Relaxed structures: C2/m Gd3BiO3(20-1) on Fd-3m Si(111)

1 cell of Gd3BiO3(20-1) on 3 of Si(111), with [010] along [10-1]; the film is strained by −2.4% and −4.1% in the plane and +2.9% along its normal. The learned potential PET-MAD placed the film on the substrate, for up to three pairs of terminations. DFT then relaxed up to 6 Å on each side of the interface, with the rest of the substrate held and the rest of the film rigid, and the same atoms of each slab alone.

The interface (8 Bi, 24 Gd, 3 H, 24 O and 48 Si atoms), relaxed in r2SCAN+rVV10:
107
Lattice="3.8403 0 0 -1.9202 9.9774 0 0 0 67.2" pbc="T T F"
H 0.012 0.006 7.398
H 1.932 3.332 7.398
H 0.012 6.657 7.398
Si 0.009 0.004 8.892
Si 1.929 3.33 8.892
Si 0.009 6.656 8.892
Si 1.928 1.111 9.648
Si 0.008 4.437 9.648
Si 1.928 7.763 9.648
Si 1.929 1.112 11.997
Si 0.009 4.438 11.997
Si 1.929 7.764 11.997
Si 0.01 2.22 12.777
Si 1.93 5.546 12.777
Si 0.01 8.872 12.777
Si 0 2.217 15.123
Si 1.92 5.543 15.123
Si 0 8.869 15.123
Si 0 0 15.907
Si 1.92 3.326 15.907
Si 0 6.652 15.907
Si 0 0 18.259
Si 1.92 3.326 18.259
Si 0 6.652 18.259
Si 1.92 1.109 19.043
Si 0 4.434 19.043
Si 1.92 7.76 19.043
Si 1.92 1.109 21.395
Si 0 4.434 21.395
Si 1.92 7.76 21.395
Si 0 2.217 22.178
Si 1.92 5.543 22.178
Si 0 8.869 22.178
Si 0 2.217 24.53
Si 1.92 5.543 24.53
Si 0 8.869 24.53
Si 0 0 25.314
Si 1.92 3.326 25.314
Si 0 6.652 25.314
Si 1.918 3.307 27.65
Si 3.838 0.007 27.666
Si -0.003 6.692 27.692
Si -0.002 4.439 28.367
Si 1.918 1.096 28.472
Si 1.917 7.803 28.526
Si -0.004 4.361 30.688
Si 1.917 1.069 30.831
Si 1.916 7.905 30.916
Si 1.916 5.58 31.298
Si -0.003 2.212 31.666
Si -0.004 8.913 31.934
Bi 1.914 5.275 33.858
Gd 1.914 1.654 34.032
Gd -0.007 7.901 35.158
O -0.006 2.088 35.266
O 1.914 0.152 35.706
Gd -0.007 4.123 36.234
O 1.913 8.211 36.223
O -0.007 6.321 36.762
Gd -0.007 0.403 36.871
O 1.913 4.323 37.262
Gd 1.913 6.646 37.889
O -0.008 2.16 38.397
Gd 1.913 3.092 39.072
Bi -0.005 8.861 39.503
Bi -0.008 5.236 40.373
Gd -0.007 0.993 40.892
O 1.913 2.101 41.2
Gd 1.913 7.478 41.973
Gd 1.915 3.866 42.617
O 1.914 9.87 42.823
O -0.007 7.696 43.096
O 1.914 5.82 43.542
O -0.005 3.65 43.803
Gd -0.005 9.659 44.009
Gd -0.006 6.037 44.666
O 1.914 1.44 45.431
Gd -0.005 2.547 45.737
Bi 1.915 8.281 46.261
Bi 1.912 4.656 47.131
Gd 1.913 0.413 47.651
O -0.007 1.521 47.958
Gd -0.008 6.898 48.732
Gd -0.005 3.286 49.376
O -0.006 9.29 49.581
O 1.914 7.116 49.855
O -0.006 5.24 50.301
O 1.915 3.07 50.561
Gd 1.915 9.079 50.767
Gd 1.914 5.456 51.425
O -0.006 0.86 52.189
Gd 1.915 1.967 52.496
Bi -0.005 7.701 53.02
Bi -0.008 4.075 53.889
Gd 1.913 9.81 54.409
O 1.914 0.948 54.748
Gd 1.912 6.293 55.453
O 1.916 8.587 56.175
Gd 1.914 2.572 56.397
O -0.006 6.521 56.53
O 1.914 4.689 57.106
Gd -0.006 8.527 57.365
O -0.007 2.744 57.583
O 1.915 0.779 57.924
Gd -0.009 5.038 58.111
Gd -0.006 1.046 58.945
Bi 1.913 7.682 59.913

The strained slab of C2/m Gd3BiO3(20-1) alone (8 Bi, 24 Gd and 24 O atoms), relaxed in r2SCAN+rVV10:
56
Lattice="3.8403 0 0 -1.9202 9.9774 0 0 0 40.32" pbc="T T F"
Bi 1.913 5.189 6.876
Gd 1.912 1.738 7.744
Gd -0.008 7.883 8.657
O -0.008 2.105 8.755
O 1.912 0.189 9.279
Gd -0.008 4.287 9.548
O 1.912 8.208 9.689
O -0.008 6.378 10.248
Gd -0.008 0.36 10.472
O 1.912 4.322 10.66
Gd 1.912 6.654 11.402
O -0.009 2.079 12.005
Gd 1.912 3.119 12.501
Bi -0.007 8.871 12.945
Bi -0.009 5.246 13.814
Gd -0.009 1.003 14.334
O 1.912 2.111 14.642
Gd 1.911 7.488 15.415
Gd 1.914 3.876 16.059
O 1.913 9.88 16.265
O -0.008 7.706 16.538
O 1.913 5.83 16.984
O -0.006 3.66 17.244
Gd -0.006 9.669 17.45
Gd -0.007 6.046 18.108
O 1.913 1.45 18.872
Gd -0.007 2.557 19.179
Bi 1.914 8.29 19.703
Bi 1.911 4.665 20.573
Gd 1.912 0.423 21.093
O -0.008 1.53 21.4
Gd -0.009 6.908 22.173
Gd -0.007 3.296 22.817
O -0.008 9.3 23.023
O 1.912 7.126 23.296
O -0.007 5.25 23.742
O 1.914 3.08 24.003
Gd 1.914 9.089 24.209
Gd 1.913 5.466 24.866
O -0.007 0.869 25.631
Gd 1.913 1.977 25.937
Bi -0.007 7.71 26.462
Bi -0.009 4.085 27.331
Gd 1.912 9.82 27.851
O 1.912 0.958 28.189
Gd 1.911 6.303 28.895
O 1.915 8.597 29.616
Gd 1.912 2.582 29.839
O -0.008 6.531 29.972
O 1.913 4.699 30.548
Gd -0.008 8.537 30.807
O -0.008 2.754 31.025
O 1.913 0.789 31.366
Gd -0.01 5.048 31.552
Gd -0.007 1.056 32.387
Bi 1.912 7.691 33.355
